Relaxed structures: P-3m1 SnS2(0001) on Fm-3m Cs2SnCl6(111)

4 cells of SnS2(0001) on 1 of Cs2SnCl6(111), with [2-1-10] along [10-1]; the film is strained by −0.7% and −0.7% in the plane and +1.0% along its normal. The learned potential PET-MAD placed the film on the substrate, for up to three pairs of terminations. DFT then relaxed up to 6 Å on each side of the interface, with the rest of the substrate held and the rest of the film rigid, and the same atoms of each slab alone.

The interface (24 Cl, 8 Cs, 32 S and 20 Sn atoms), relaxed in r2SCAN+rVV10:
84
Lattice="7.2744 0 0 -3.6372 6.2998 0 0 0 60.48" pbc="T T F"
Cl 1.733 1.007 7.911
Cl 5.534 1.004 7.914
Cs -0.001 4.2 7.897
Cl 3.634 4.295 7.909
Sn 7.271 0.001 9.311
Cl -0.002 1.998 10.744
Cl -1.909 5.303 10.743
Cl 1.906 5.302 10.743
Cs 3.64 2.105 10.844
Cs 0 0 13.815
Cl 3.637 0.098 13.884
Cl 1.904 3.101 13.884
Cl 5.371 3.101 13.884
Sn 3.637 2.1 15.3
Cl 1.904 1.099 16.715
Cl 5.371 1.099 16.715
Cl 3.637 4.102 16.715
Cs 0 4.2 16.785
Cs 3.637 2.1 19.755
Cl 0 2.198 19.824
Cl -1.734 5.201 19.824
Cl 1.734 5.201 19.824
Sn 0 4.2 21.239
Cs 0 0 22.724
Cl -1.734 3.199 22.655
Cl 1.734 3.199 22.655
Cl 0 6.202 22.655
Cs -0.016 4.208 25.688
Cl 1.706 1.007 25.778
Cl 5.528 1.007 25.775
Cl 3.617 4.317 25.778
Sn 7.252 0.011 27.218
Cs 3.612 2.112 28.547
Cl -0.024 2.029 28.603
Cl -1.915 5.303 28.605
Cl 1.866 5.304 28.602
S 3.61 0.025 31.723
S 7.247 0.021 31.729
S 1.793 3.171 31.722
S 5.426 3.17 31.722
Sn 1.787 1.07 33.197
Sn 5.432 1.07 33.197
Sn -0.028 4.221 33.196
Sn 3.61 4.226 33.197
S -0.027 2.129 34.672
S 3.61 2.122 34.668
S -1.84 5.269 34.67
S 1.785 5.269 34.67
S 3.608 0.022 37.709
S 7.246 0.022 37.709
S 1.79 3.172 37.709
S 5.427 3.172 37.709
Sn 1.79 1.073 39.184
Sn 5.427 1.073 39.184
Sn -0.029 4.222 39.184
Sn 3.609 4.222 39.184
S -0.029 2.122 40.658
S 3.609 2.122 40.658
S -1.847 5.272 40.658
S 1.79 5.272 40.658
S 3.608 0.022 43.698
S 7.246 0.022 43.698
S 1.79 3.172 43.698
S 5.427 3.172 43.698
Sn 1.79 1.073 45.172
Sn 5.427 1.073 45.172
Sn -0.029 4.222 45.172
Sn 3.609 4.222 45.172
S -0.029 2.122 46.647
S 3.609 2.122 46.647
S -1.847 5.272 46.647
S 1.79 5.272 46.647
S 3.609 0.025 49.664
S 7.246 0.025 49.664
S 1.79 3.175 49.664
S 5.427 3.175 49.664
Sn 1.793 1.076 51.138
Sn 5.43 1.076 51.138
Sn -0.025 4.226 51.138
Sn 3.612 4.226 51.138
S -0.025 2.125 52.612
S 3.612 2.125 52.612
S -1.844 5.275 52.612
S 1.794 5.275 52.612

The strained slab of P-3m1 SnS2(0001) alone (32 S and 16 Sn atoms), relaxed in r2SCAN+rVV10:
48
Lattice="7.2744 0 0 -3.6372 6.2998 0 0 0 34.56" pbc="T T F"
S 3.609 0.026 6.848
S 7.246 0.026 6.848
S 1.79 3.175 6.848
S 5.428 3.175 6.848
Sn 1.792 1.077 8.322
Sn 5.429 1.077 8.322
Sn -0.027 4.227 8.322
Sn 3.61 4.227 8.322
S -0.028 2.125 9.795
S 3.61 2.125 9.795
S -1.846 5.275 9.795
S 1.791 5.275 9.795
S 3.608 0.026 12.809
S 7.246 0.026 12.809
S 1.79 3.176 12.809
S 5.427 3.176 12.809
Sn 1.79 1.076 14.283
Sn 5.427 1.076 14.283
Sn -0.029 4.226 14.283
Sn 3.609 4.226 14.283
S -0.029 2.126 15.758
S 3.609 2.126 15.758
S -1.847 5.275 15.758
S 1.79 5.275 15.758
S 3.608 0.026 18.798
S 7.246 0.026 18.798
S 1.79 3.176 18.798
S 5.427 3.176 18.798
Sn 1.79 1.076 20.272
Sn 5.427 1.076 20.272
Sn -0.029 4.226 20.272
Sn 3.609 4.226 20.272
S -0.029 2.126 21.746
S 3.609 2.126 21.746
S -1.847 5.275 21.746
S 1.79 5.275 21.746
S 3.609 0.028 24.764
S 7.246 0.028 24.764
S 1.79 3.178 24.764
S 5.427 3.178 24.764
Sn 1.793 1.079 26.238
Sn 5.431 1.079 26.238
Sn -0.025 4.229 26.238
Sn 3.612 4.229 26.238
S -0.025 2.128 27.712
S 3.612 2.128 27.712
S -1.844 5.278 27.712
S 1.794 5.278 27.712
